Relaxed structures: P4/mmm TaRu(111) on Pnma BaCu2S2(100)

5 cells of TaRu(111) on 2 of BaCu2S2(100), with [11-2] along [010]; the film is strained by +0.0% and −4.0% in the plane and +2.8% along its normal. The learned potential PET-MAD placed the film on the substrate, for up to three pairs of terminations. DFT then relaxed up to 6 Å on each side of the interface, with the rest of the substrate held and the rest of the film rigid, and the same atoms of each slab alone.

The interface (20 Ba, 40 Cu, 35 Ru, 40 S and 35 Ta atoms), relaxed in r2SCAN+rVV10:
170
Lattice="-8.0061 0 0 -4.003 -10.3203 0 0 0 50.4" pbc="T T F"
S -9.01 -5.571 7.638
S -5.007 -5.571 7.638
Ba -7.01 -3.516 8.335
Ba -3.007 -3.516 8.335
Ba -9.006 -8.392 8.659
Ba -5.003 -8.392 8.659
S -7.007 -0.398 9.196
S -3.004 -0.398 9.196
Cu -9.02 -5.573 9.953
Cu -5.017 -5.573 9.953
Cu -5.005 -1.202 10.1
Cu -1.002 -1.202 10.1
S -7.004 -6.9 10.636
S -3.001 -6.9 10.636
S -9.007 -3.419 10.909
S -5.004 -3.419 10.909
Cu -11.008 -9.215 11.245
Cu -7.005 -9.215 11.245
Cu -7.017 -4.678 11.515
Cu -3.014 -4.678 11.515
S -9.008 -9.923 12.177
S -5.005 -9.923 12.177
Ba -7.006 -1.821 12.919
Ba -3.003 -1.821 12.919
Ba -9.007 -6.986 13.115
Ba -5.004 -6.986 13.115
S -7.005 -4.742 13.877
S -3.002 -4.742 13.877
Cu -9.007 -9.867 14.569
Cu -5.004 -9.867 14.569
Cu -9.007 -3.996 14.81
Cu -5.004 -3.996 14.81
S -11.008 -8.592 15.144
S -7.005 -8.592 15.144
S -5.004 -1.728 15.5
S -1.001 -1.728 15.5
Cu -7.005 -6.324 15.834
Cu -3.002 -6.324 15.834
Cu -7.005 -0.453 16.076
Cu -3.002 -0.453 16.076
S -9.007 -5.578 16.767
S -5.004 -5.578 16.767
Ba -7.005 -3.335 17.529
Ba -3.002 -3.335 17.529
Ba -9.007 -8.495 17.709
Ba -5.004 -8.495 17.709
S -7.005 -0.418 18.472
S -3.002 -0.418 18.472
Cu -9.007 -5.613 19.163
Cu -5.004 -5.613 19.163
Cu -5.004 -1.164 19.404
Cu -1.001 -1.164 19.404
S -7.005 -6.888 19.738
S -3.002 -6.888 19.738
S -9.007 -3.432 20.095
S -5.004 -3.432 20.095
Cu -11.008 -9.156 20.429
Cu -7.005 -9.156 20.429
Cu -7.005 -4.707 20.67
Cu -3.002 -4.707 20.67
S -9.007 -9.902 21.361
S -5.004 -9.902 21.361
Ba -7.005 -1.825 22.123
Ba -3.002 -1.825 22.123
Ba -9.007 -6.986 22.304
Ba -5.004 -6.986 22.304
S -7.005 -4.742 23.066
S -3.002 -4.742 23.066
Cu -9.007 -9.867 23.757
Cu -5.004 -9.867 23.757
Cu -9.007 -3.996 23.998
Cu -5.004 -3.996 23.998
S -11.008 -8.592 24.333
S -7.005 -8.592 24.333
S -5.004 -1.728 24.689
S -1.001 -1.728 24.689
Cu -6.99 -0.493 24.936
Cu -2.994 -0.525 24.967
Cu -7.01 -6.412 25.099
Cu -2.981 -6.378 25.077
S -5.018 -5.583 25.751
S -8.987 -5.65 25.925
Ba -7.12 -3.295 26.664
Ba -3.086 -3.461 26.829
Ba -4.882 -8.496 26.923
Ba -8.811 -8.759 27.227
Cu -8.869 -5.714 28.247
S -2.643 -0.571 28.383
S -6.636 -0.542 28.42
S -2.902 -6.815 28.555
S -6.762 -6.958 28.732
S -5.37 -3.782 28.875
S -9.371 -3.711 29.41
Cu -4.696 -1.635 29.386
Cu -4.827 -5.961 29.533
Cu -0.589 -0.047 29.469
Cu -7.668 -9.941 30.321
Cu -3.632 -8.155 30.318
Cu -3.552 -3.77 30.295
Cu -7.693 -5.83 30.429
Ta -10.211 -6.012 30.858
Ta -6.234 -0.01 30.93
Ta -2.048 -1.666 30.971
Ta -6.185 -7.849 31.142
Ta -6.042 -3.844 31.254
Ru -8.954 -8.061 31.715
Ru -8.876 -3.888 31.809
Ru -4.733 -10.02 31.966
Ru -4.569 -1.776 32.023
Ru -4.576 -5.922 32.118
Ta -7.334 -9.804 32.947
Ta -3.239 -8.066 32.883
Ta -3.227 -3.827 32.901
Ta -7.344 -1.997 32.882
Ta -7.306 -5.938 33
Ru -9.949 -10.115 33.686
Ru -9.97 -5.943 33.664
Ru -1.973 -1.755 33.661
Ru -5.659 -8.004 33.966
Ru -5.645 -3.84 33.973
Ta -4.37 -10.28 34.722
Ta -8.431 -7.93 34.728
Ta -8.373 -3.921 34.694
Ta -4.33 -5.936 34.808
Ta -4.367 -1.617 34.768
Ru -11.029 -8.037 35.613
Ru -2.988 -3.844 35.624
Ru -6.84 -10.043 35.765
Ru -6.799 -5.933 35.797
Ru -6.848 -1.83 35.765
Ta -9.501 -10.067 36.622
Ta -5.498 -8.003 36.622
Ta -9.501 -5.939 36.622
Ta -5.498 -3.875 36.622
Ta -1.494 -1.811 36.622
Ru -4.073 -10.067 37.554
Ru -8.076 -8.003 37.554
Ru -4.073 -5.939 37.554
Ru -8.076 -3.875 37.554
Ru -4.073 -1.811 37.554
Ta -6.639 -10.067 38.461
Ta -10.642 -8.003 38.461
Ta -6.639 -5.939 38.461
Ta -2.636 -3.875 38.461
Ta -6.639 -1.811 38.461
Ru -9.213 -10.068 39.434
Ru -5.21 -8.004 39.434
Ru -9.213 -5.94 39.434
Ru -5.21 -3.876 39.434
Ru -1.207 -1.812 39.434
Ta -11.866 -10.068 40.374
Ta -7.863 -8.003 40.374
Ta -3.86 -5.939 40.374
Ta -7.863 -3.875 40.374
Ta -3.86 -1.811 40.374
Ru -6.44 -10.069 41.158
Ru -10.443 -8.005 41.158
Ru -6.44 -5.941 41.158
Ru -2.437 -3.876 41.158
Ru -6.44 -1.812 41.158
Ta -9.148 -10.068 42.246
Ta -5.145 -8.004 42.246
Ta -9.148 -5.94 42.246
Ta -5.145 -3.876 42.246
Ta -1.142 -1.812 42.246
Ru -11.677 -10.069 42.823
Ru -7.673 -8.005 42.823
Ru -3.67 -5.941 42.823
Ru -7.674 -3.876 42.823
Ru -3.67 -1.812 42.823

The strained slab of P4/mmm TaRu(111) alone (35 Ru and 35 Ta atoms), relaxed in r2SCAN+rVV10:
70
Lattice="-8.0061 0 0 -4.003 -10.3203 0 0 0 25.6" pbc="T T F"
Ta -9.813 -10.081 7.044
Ta -9.745 -5.922 6.98
Ta -1.734 -1.761 6.992
Ta -5.814 -7.942 7.054
Ta -5.873 -3.863 7.061
Ru -4.499 -5.93 7.847
Ru -4.498 -10.064 7.878
Ru -8.551 -7.964 7.869
Ru -8.545 -3.852 7.876
Ru -4.518 -1.778 7.851
Ta -3.167 -3.843 8.442
Ta -7.154 -9.997 8.507
Ta -3.161 -8.016 8.528
Ta -7.185 -5.911 8.596
Ta -7.178 -1.813 8.621
Ru -9.931 -5.905 9.537
Ru -1.921 -1.797 9.543
Ru -9.78 -10.032 9.627
Ru -5.756 -7.999 9.634
Ru -5.767 -3.86 9.639
Ta -4.359 -5.932 10.513
Ta -4.362 -1.774 10.512
Ta -4.412 -10.181 10.59
Ta -8.392 -7.839 10.584
Ta -8.401 -3.876 10.614
Ru -7.073 -10.022 11.341
Ru -3.066 -3.851 11.337
Ru -11.056 -8.003 11.357
Ru -6.815 -5.921 11.541
Ru -6.836 -1.793 11.529
Ta -9.496 -10.048 12.431
Ta -5.494 -7.984 12.431
Ta -9.496 -5.92 12.431
Ta -5.494 -3.856 12.431
Ta -1.49 -1.792 12.431
Ru -4.069 -10.048 13.364
Ru -8.072 -7.984 13.364
Ru -4.069 -5.92 13.364
Ru -8.072 -3.856 13.364
Ru -4.069 -1.792 13.364
Ta -6.635 -10.048 14.27
Ta -10.638 -7.984 14.27
Ta -6.635 -5.92 14.27
Ta -2.632 -3.856 14.27
Ta -6.635 -1.792 14.27
Ru -9.209 -10.049 15.244
Ru -5.206 -7.985 15.244
Ru -9.209 -5.921 15.244
Ru -5.206 -3.857 15.244
Ru -1.203 -1.793 15.244
Ta -11.862 -10.048 16.184
Ta -7.859 -7.984 16.184
Ta -3.856 -5.92 16.184
Ta -7.859 -3.856 16.184
Ta -3.856 -1.792 16.184
Ru -6.436 -10.049 16.968
Ru -10.439 -7.985 16.968
Ru -6.436 -5.921 16.968
Ru -2.433 -3.857 16.968
Ru -6.436 -1.793 16.968
Ta -9.144 -10.049 18.055
Ta -5.141 -7.985 18.055
Ta -9.144 -5.92 18.055
Ta -5.141 -3.857 18.055
Ta -1.138 -1.792 18.055
Ru -11.672 -10.049 18.633
Ru -7.669 -7.985 18.633
Ru -3.666 -5.921 18.633
Ru -7.669 -3.857 18.633
Ru -3.666 -1.793 18.633

The interface (20 Ba, 40 Cu, 35 Ru, 40 S and 35 Ta atoms), relaxed in r2SCAN+rVV10:
170
Lattice="-8.0061 0 0 -4.003 -10.3203 0 0 0 48" pbc="T T F"
S -9.01 -5.571 6.574
S -5.007 -5.571 6.574
Ba -7.01 -3.516 7.271
Ba -3.007 -3.516 7.271
Ba -9.006 -8.392 7.595
Ba -5.003 -8.392 7.595
S -7.007 -0.398 8.132
S -3.004 -0.398 8.132
Cu -9.02 -5.573 8.889
Cu -5.017 -5.573 8.889
Cu -5.005 -1.202 9.036
Cu -1.002 -1.202 9.036
S -7.004 -6.9 9.571
S -3.001 -6.9 9.571
S -9.007 -3.419 9.845
S -5.004 -3.419 9.845
Cu -11.008 -9.215 10.181
Cu -7.005 -9.215 10.181
Cu -7.017 -4.678 10.451
Cu -3.014 -4.678 10.451
S -9.008 -9.923 11.112
S -5.005 -9.923 11.112
Ba -7.006 -1.821 11.855
Ba -3.003 -1.821 11.855
Ba -9.007 -6.986 12.051
Ba -5.004 -6.986 12.051
S -7.005 -4.742 12.813
S -3.002 -4.742 12.813
Cu -9.007 -9.867 13.504
Cu -5.004 -9.867 13.504
Cu -9.007 -3.996 13.746
Cu -5.004 -3.996 13.746
S -11.008 -8.592 14.08
S -7.005 -8.592 14.08
S -5.004 -1.728 14.436
S -1.001 -1.728 14.436
Cu -7.005 -6.324 14.77
Cu -3.002 -6.324 14.77
Cu -7.005 -0.453 15.011
Cu -3.002 -0.453 15.011
S -9.007 -5.578 15.703
S -5.004 -5.578 15.703
Ba -7.005 -3.335 16.465
Ba -3.002 -3.335 16.465
Ba -9.007 -8.495 16.645
Ba -5.004 -8.495 16.645
S -7.005 -0.418 17.407
S -3.002 -0.418 17.407
Cu -9.007 -5.613 18.099
Cu -5.004 -5.613 18.099
Cu -5.004 -1.164 18.34
Cu -1.001 -1.164 18.34
S -7.005 -6.888 18.674
S -3.002 -6.888 18.674
S -9.007 -3.432 19.03
S -5.004 -3.432 19.03
Cu -11.008 -9.156 19.364
Cu -7.005 -9.156 19.364
Cu -7.005 -4.707 19.606
Cu -3.002 -4.707 19.606
S -9.007 -9.902 20.297
S -5.004 -9.902 20.297
Ba -7.005 -1.825 21.059
Ba -3.002 -1.825 21.059
Ba -9.007 -6.986 21.239
Ba -5.004 -6.986 21.239
S -7.005 -4.742 22.002
S -3.002 -4.742 22.002
Cu -9.007 -9.867 22.693
Cu -5.004 -9.867 22.693
Cu -9.007 -3.996 22.934
Cu -5.004 -3.996 22.934
S -11.008 -8.592 23.268
S -7.005 -8.592 23.268
S -5.004 -1.728 23.624
S -1.001 -1.728 23.624
Cu -3.01 -6.351 24.034
Cu -6.993 -6.333 24.007
Cu -3.01 -0.448 24.105
Cu -7.027 -0.455 24.2
S -8.967 -5.593 24.993
S -5.029 -5.602 25.017
Ba -2.972 -3.348 25.531
Ba -6.97 -3.304 25.694
Ba -9.044 -8.513 25.84
Ba -5.049 -8.525 25.92
S -2.984 -0.535 26.41
S -6.976 -0.364 26.573
Cu -9.011 -5.486 27.421
Cu -5.06 -5.522 27.476
Cu -5.012 -0.969 27.543
S -3.068 -6.635 27.825
S -8.954 -3.213 28.012
S -4.857 -3.171 28.034
Cu -0.723 -0.711 27.974
S -7.182 -8.327 28.176
Cu -7.07 -6.272 28.803
Cu -3.077 -0.205 28.832
Cu -11.105 -8.642 28.882
Cu -2.965 -4.289 28.867
Ru -9.636 -6.455 29.841
Ru -5.821 -4.399 29.79
Ru -5.564 -8.489 29.856
Ru -1.794 -2.115 29.911
Ru -5.76 -0.188 29.922
Ta -4.324 -6.411 30.192
Ta -8.287 -4.31 30.175
Ta -8.313 -8.499 30.32
Ta -4.303 -2.228 30.288
Ta -0.261 -0.225 30.534
Ru -7.024 -6.415 31.539
Ru -3.051 -4.302 31.508
Ru -11.023 -8.422 31.573
Ru -6.998 -2.319 31.577
Ru -2.986 -0.215 31.609
Ta -5.607 -4.343 32.326
Ta -5.644 -8.455 32.387
Ta -9.638 -6.347 32.352
Ta -1.607 -2.33 32.409
Ta -5.593 -0.212 32.37
Ru -4.34 -6.391 33.238
Ru -8.341 -8.449 33.276
Ru -8.267 -4.363 33.293
Ru -4.285 -2.281 33.285
Ru -0.263 -0.21 33.323
Ta -10.902 -8.428 34.257
Ta -6.9 -6.401 34.259
Ta -2.9 -4.366 34.277
Ta -6.874 -2.296 34.263
Ta -2.89 -0.204 34.276
Ru -5.459 -8.465 35.175
Ru -9.462 -6.401 35.175
Ru -5.459 -4.337 35.175
Ru -1.456 -2.273 35.175
Ru -5.459 -0.209 35.175
Ta -8.038 -8.465 36.107
Ta -4.035 -6.401 36.107
Ta -8.038 -4.337 36.107
Ta -4.035 -2.273 36.107
Ta -8.038 -0.209 36.107
Ru -10.586 -8.465 37.074
Ru -6.583 -6.401 37.074
Ru -2.58 -4.337 37.074
Ru -6.583 -2.273 37.074
Ru -2.58 -0.209 37.074
Ta -5.189 -8.464 37.964
Ta -9.191 -6.4 37.964
Ta -5.189 -4.336 37.964
Ta -1.185 -2.272 37.964
Ta -5.189 -0.208 37.964
Ru -7.741 -8.468 38.894
Ru -3.738 -6.404 38.894
Ru -7.741 -4.339 38.894
Ru -3.738 -2.275 38.894
Ru -7.741 -0.211 38.894
Ta -10.392 -8.464 39.962
Ta -6.389 -6.4 39.962
Ta -2.386 -4.336 39.962
Ta -6.389 -2.272 39.962
Ta -2.386 -0.208 39.962
Ru -5.038 -8.464 40.669
Ru -9.041 -6.4 40.669
Ru -5.038 -4.336 40.669
Ru -1.035 -2.272 40.669
Ru -5.038 -0.208 40.669
Ta -7.752 -8.46 41.51
Ta -3.749 -6.396 41.51
Ta -7.752 -4.332 41.51
Ta -3.749 -2.268 41.51
Ta -7.752 -0.204 41.51

The strained slab of P4/mmm TaRu(111) alone (35 Ru and 35 Ta atoms), relaxed in r2SCAN+rVV10:
70
Lattice="-8.0061 0 0 -4.003 -10.3203 0 0 0 25.6" pbc="T T F"
Ru -5.818 -8.464 7.017
Ru -9.822 -6.401 7.018
Ru -5.822 -4.336 7.019
Ru -1.816 -2.272 7.018
Ru -5.818 -0.208 7.017
Ta -8.388 -8.469 7.618
Ta -4.385 -6.405 7.616
Ta -8.392 -4.341 7.617
Ta -4.386 -2.277 7.617
Ta -0.382 -0.213 7.617
Ru -11.12 -8.467 8.609
Ru -7.117 -6.404 8.608
Ru -3.114 -4.34 8.607
Ru -7.117 -2.276 8.608
Ru -3.113 -0.213 8.609
Ta -5.722 -8.469 9.482
Ta -9.724 -6.405 9.484
Ta -5.722 -4.342 9.483
Ta -1.718 -2.279 9.484
Ta -5.722 -0.214 9.482
Ru -8.391 -8.471 10.37
Ru -4.387 -6.407 10.37
Ru -8.387 -4.343 10.373
Ru -4.387 -2.279 10.37
Ru -0.386 -0.215 10.369
Ta -10.944 -8.472 11.381
Ta -6.94 -6.408 11.382
Ta -2.937 -4.342 11.382
Ta -6.94 -2.276 11.382
Ta -2.938 -0.213 11.381
Ru -5.459 -8.47 12.294
Ru -9.462 -6.405 12.294
Ru -5.459 -4.341 12.294
Ru -1.456 -2.277 12.294
Ru -5.459 -0.213 12.294
Ta -8.038 -8.47 13.226
Ta -4.035 -6.405 13.226
Ta -8.038 -4.341 13.226
Ta -4.035 -2.277 13.226
Ta -8.038 -0.213 13.226
Ru -10.586 -8.47 14.193
Ru -6.583 -6.405 14.193
Ru -2.58 -4.341 14.193
Ru -6.583 -2.277 14.193
Ru -2.58 -0.213 14.193
Ta -5.188 -8.469 15.083
Ta -9.191 -6.405 15.083
Ta -5.188 -4.341 15.083
Ta -1.185 -2.276 15.083
Ta -5.188 -0.212 15.083
Ru -7.741 -8.472 16.013
Ru -3.738 -6.408 16.013
Ru -7.741 -4.344 16.013
Ru -3.738 -2.28 16.013
Ru -7.741 -0.216 16.013
Ta -10.392 -8.469 17.081
Ta -6.388 -6.404 17.081
Ta -2.385 -4.34 17.081
Ta -6.388 -2.276 17.081
Ta -2.385 -0.212 17.081
Ru -5.038 -8.469 17.788
Ru -9.041 -6.404 17.788
Ru -5.038 -4.34 17.788
Ru -1.034 -2.276 17.788
Ru -5.038 -0.212 17.788
Ta -7.752 -8.465 18.63
Ta -3.749 -6.401 18.63
Ta -7.752 -4.337 18.63
Ta -3.749 -2.273 18.63
Ta -7.752 -0.208 18.63

The interface (20 Ba, 40 Cu, 35 Ru, 40 S and 35 Ta atoms), relaxed in r2SCAN+rVV10:
170
Lattice="-8.0061 0 0 -4.003 -10.3203 0 0 0 50.4" pbc="T T F"
Ba -9.01 -6.565 7.506
Ba -5.007 -6.565 7.506
S -7.006 -4.437 7.978
S -3.003 -4.437 7.978
Cu -9.009 -3.413 8.357
Cu -5.006 -3.413 8.357
Cu -9.007 -9.667 8.915
Cu -5.004 -9.667 8.915
S -11.01 -8.462 8.985
S -7.007 -8.462 8.985
S -5.001 -1.517 9.546
S -0.998 -1.517 9.546
Cu -7.008 -6.186 9.89
Cu -3.005 -6.186 9.89
Cu -7.003 -0.476 10.13
Cu -3 -0.476 10.13
S -9.008 -5.61 10.845
S -5.005 -5.61 10.845
Ba -7.007 -3.291 11.427
Ba -3.004 -3.291 11.427
Ba -9.008 -8.495 11.824
Ba -5.005 -8.495 11.824
S -7.005 -0.388 12.518
S -3.002 -0.388 12.518
Cu -9.007 -5.613 13.174
Cu -5.004 -5.613 13.174
Cu -5.004 -1.164 13.415
Cu -1.001 -1.164 13.415
S -7.005 -6.888 13.749
S -3.002 -6.888 13.749
S -9.007 -3.432 14.105
S -5.004 -3.432 14.105
Cu -11.008 -9.156 14.44
Cu -7.005 -9.156 14.44
Cu -7.005 -4.707 14.681
Cu -3.002 -4.707 14.681
S -9.007 -9.902 15.372
S -5.004 -9.902 15.372
Ba -7.005 -1.825 16.134
Ba -3.002 -1.825 16.134
Ba -9.007 -6.986 16.315
Ba -5.004 -6.986 16.315
S -7.005 -4.742 17.077
S -3.002 -4.742 17.077
Cu -9.007 -9.867 17.768
Cu -5.004 -9.867 17.768
Cu -9.007 -3.996 18.009
Cu -5.004 -3.996 18.009
S -11.008 -8.592 18.344
S -7.005 -8.592 18.344
S -5.004 -1.728 18.7
S -1.001 -1.728 18.7
Cu -7.005 -6.324 19.034
Cu -3.002 -6.324 19.034
Cu -7.005 -0.453 19.275
Cu -3.002 -0.453 19.275
S -9.007 -5.578 19.966
S -5.004 -5.578 19.966
Ba -7.005 -3.335 20.729
Ba -3.002 -3.335 20.729
Ba -9.007 -8.495 20.909
Ba -5.004 -8.495 20.909
S -7.005 -0.418 21.671
S -3.002 -0.418 21.671
Cu -9.007 -5.613 22.362
Cu -5.004 -5.613 22.362
Cu -5.004 -1.164 22.604
Cu -1.001 -1.164 22.604
S -7.005 -6.888 22.938
S -3.002 -6.888 22.938
S -9.007 -3.432 23.294
S -5.004 -3.432 23.294
Cu -11.008 -9.156 23.628
Cu -7.005 -9.156 23.628
Cu -7.005 -4.707 23.869
Cu -3.002 -4.707 23.869
S -8.998 -9.985 24.469
S -5.013 -9.981 24.475
Cu -9.02 -4.158 25.412
Cu -4.996 -4.163 25.409
Ba -8.969 -7.332 25.872
Ba -4.993 -7.347 25.897
Ba -7.015 -1.395 25.91
Ba -2.995 -1.332 25.985
S -7.008 -4.777 26.181
S -3.005 -4.754 26.215
S -10.928 -9.059 27.555
S -6.949 -9.117 27.995
Cu -9.006 -9.778 28.531
S -0.982 -1.749 28.638
S -5.019 -6.453 28.908
S -5.172 -1.816 28.871
S -9.273 -6.315 28.98
Ba -7.07 -4.228 29.041
Cu -4.491 -9.719 29.069
Ba -3.1 -3.984 29.064
Cu -7.591 -7.609 29.659
Cu -10.662 -7.978 29.841
Cu -6.602 -0.667 30.145
Cu -6.458 -9.507 30.482
Ta -1.032 -1.329 31.046
Ta -4.997 -7.128 31.134
Ta -9.177 -5.77 31.331
Ta -5.164 -2.651 31.35
Ta -8.934 -9.366 31.426
Ru -3.907 -9.403 31.754
Ru -7.733 -3.192 32.241
Ru -7.442 -7.308 32.337
Ru -3.709 -5.251 32.305
Ru -3.481 -1.086 32.288
Ta -10.367 -7.573 32.914
Ta -2.268 -3.275 32.905
Ta -6.261 -5.128 32.979
Ta -6.355 -0.925 32.963
Ta -6.138 -9.35 33.05
Ru -1.013 -1.137 33.912
Ru -4.917 -7.316 34.046
Ru -8.897 -5.278 34.02
Ru -4.883 -3.12 34.032
Ru -8.689 -9.37 34.122
Ta -11.441 -9.483 34.831
Ta -3.495 -5.29 34.891
Ta -7.509 -3.017 34.91
Ta -3.453 -1.135 34.945
Ta -7.504 -7.261 35.001
Ru -2.171 -3.201 35.744
Ru -6.109 -9.368 35.837
Ru -10.187 -7.329 35.805
Ru -6.155 -5.194 35.77
Ru -5.974 -1.09 35.93
Ta -8.704 -9.362 36.795
Ta -4.701 -7.298 36.795
Ta -8.704 -5.234 36.795
Ta -4.701 -3.17 36.795
Ta -0.698 -1.106 36.795
Ru -11.283 -9.362 37.727
Ru -7.28 -7.298 37.727
Ru -3.277 -5.234 37.727
Ru -7.28 -3.17 37.727
Ru -3.277 -1.106 37.727
Ta -5.843 -9.362 38.633
Ta -9.846 -7.298 38.633
Ta -5.843 -5.234 38.633
Ta -1.839 -3.17 38.633
Ta -5.843 -1.106 38.633
Ru -8.416 -9.363 39.607
Ru -4.413 -7.299 39.607
Ru -8.416 -5.235 39.607
Ru -4.413 -3.171 39.607
Ru -8.416 -1.107 39.607
Ta -11.07 -9.362 40.547
Ta -7.067 -7.298 40.547
Ta -3.063 -5.234 40.547
Ta -7.066 -3.17 40.547
Ta -3.063 -1.106 40.547
Ru -5.644 -9.363 41.331
Ru -9.647 -7.299 41.331
Ru -5.644 -5.235 41.331
Ru -1.641 -3.171 41.331
Ru -5.644 -1.107 41.331
Ta -8.351 -9.363 42.419
Ta -4.348 -7.299 42.419
Ta -8.351 -5.234 42.419
Ta -4.348 -3.17 42.419
Ta -8.351 -1.106 42.419
Ru -10.88 -9.363 42.996
Ru -6.877 -7.299 42.996
Ru -2.874 -5.235 42.996
Ru -6.877 -3.171 42.996
Ru -2.874 -1.107 42.996
